Relaxed structures from a DFT study of gaseous NbCl5(NH3); name: amminepentachloroniobium

They can include metastable forms and fragments. An ion may have rearranged or come apart. Learned potentials proposed many of the starting structures.

The neutral form of NbCl5(NH3) (5 Cl, 3 H, 1 N and 1 Nb atoms, singlet), relaxed in ωB97X-D3(BJ):
10
pbc="F F F"
Nb 0.5 -0.084 0.805
Cl 1.656 -1.606 -0.509
Cl -1.064 -1.739 1.251
Cl 1.733 -0.264 2.677
Cl 1.683 1.632 -0.213
Cl -1.04 1.485 1.55
N -0.73 0.12 -1.167
H -0.105 0.096 -1.965
H -1.236 1 -1.176
H -1.397 -0.64 -1.252

The cation of NbCl5(NH3) (5 Cl, 3 H, 1 N and 1 Nb atoms, charge +1, doublet), relaxed in ωB97X-D3(BJ):
10
pbc="F F F"
Nb 0.707 -0.081 0.674
Cl 1.566 -1.78 -0.482
Cl -1.217 -1.392 1.417
Cl 1.812 -0.286 2.578
Cl 1.635 1.774 -0.135
Cl -1.171 1.13 1.667
N -0.67 0.132 -1.199
H -0.116 0.206 -2.05
H -1.255 0.963 -1.153
H -1.291 -0.665 -1.316

The anion of NbCl5(NH3) (5 Cl, 3 H, 1 N and 1 Nb atoms, charge -1, doublet), relaxed in ωB97X-D3(BJ):
10
pbc="F F F"
Nb 0.576 -0.083 0.739
Cl 1.852 -1.409 -0.801
Cl -0.759 -2.059 1.117
Cl 1.818 -0.132 2.697
Cl 1.613 1.846 -0.277
Cl -1.188 1.299 1.615
N -0.827 0.11 -1.087
H -0.456 -0.413 -1.872
H -0.898 1.094 -1.318
H -1.731 -0.255 -0.812

The neutral form of NbCl4(NH3) (4 Cl, 3 H, 1 N and 1 Nb atoms, doublet), relaxed in ωB97X-D3(BJ):
9
pbc="F F F"
Nb -0.019 -0.465 -0.897
Cl -1.345 -1.924 0.281
Cl -0.791 1.572 -1.619
Cl -0.078 -1.49 -2.958
Cl 2.189 -0.816 -0.375
N 0.006 0.656 1.152
H -0.923 0.97 1.412
H 0.342 0.034 1.881
H 0.619 1.464 1.124

The cation of NbCl4(NH3) (4 Cl, 3 H, 1 N and 1 Nb atoms, charge +1, singlet), relaxed in ωB97X-D3(BJ):
9
pbc="F F F"
Nb -0.578 0.507 0.681
Cl 0.983 -0.235 2.078
Cl -2.115 -0.933 -0.026
Cl -0.068 2.218 -0.643
Cl -1.822 1.606 2.15
N 0.739 -0.649 -0.871
H 0.361 -0.587 -1.814
H 1.69 -0.286 -0.91
H 0.811 -1.64 -0.646

The anion of NbCl4(NH3) (4 Cl, 3 H, 1 N and 1 Nb atoms, charge -1, triplet), relaxed in ωB97X-D3(BJ):
9
pbc="F F F"
Nb -0.567 0.496 0.669
Cl 0.932 -0.617 2.189
Cl -2.285 -0.818 -0.39
Cl 0.297 2.371 -0.57
Cl -1.921 1.684 2.281
N 0.748 -0.658 -0.881
H 0.149 -1.259 -1.436
H 1.216 0.014 -1.48
H 1.432 -1.214 -0.382
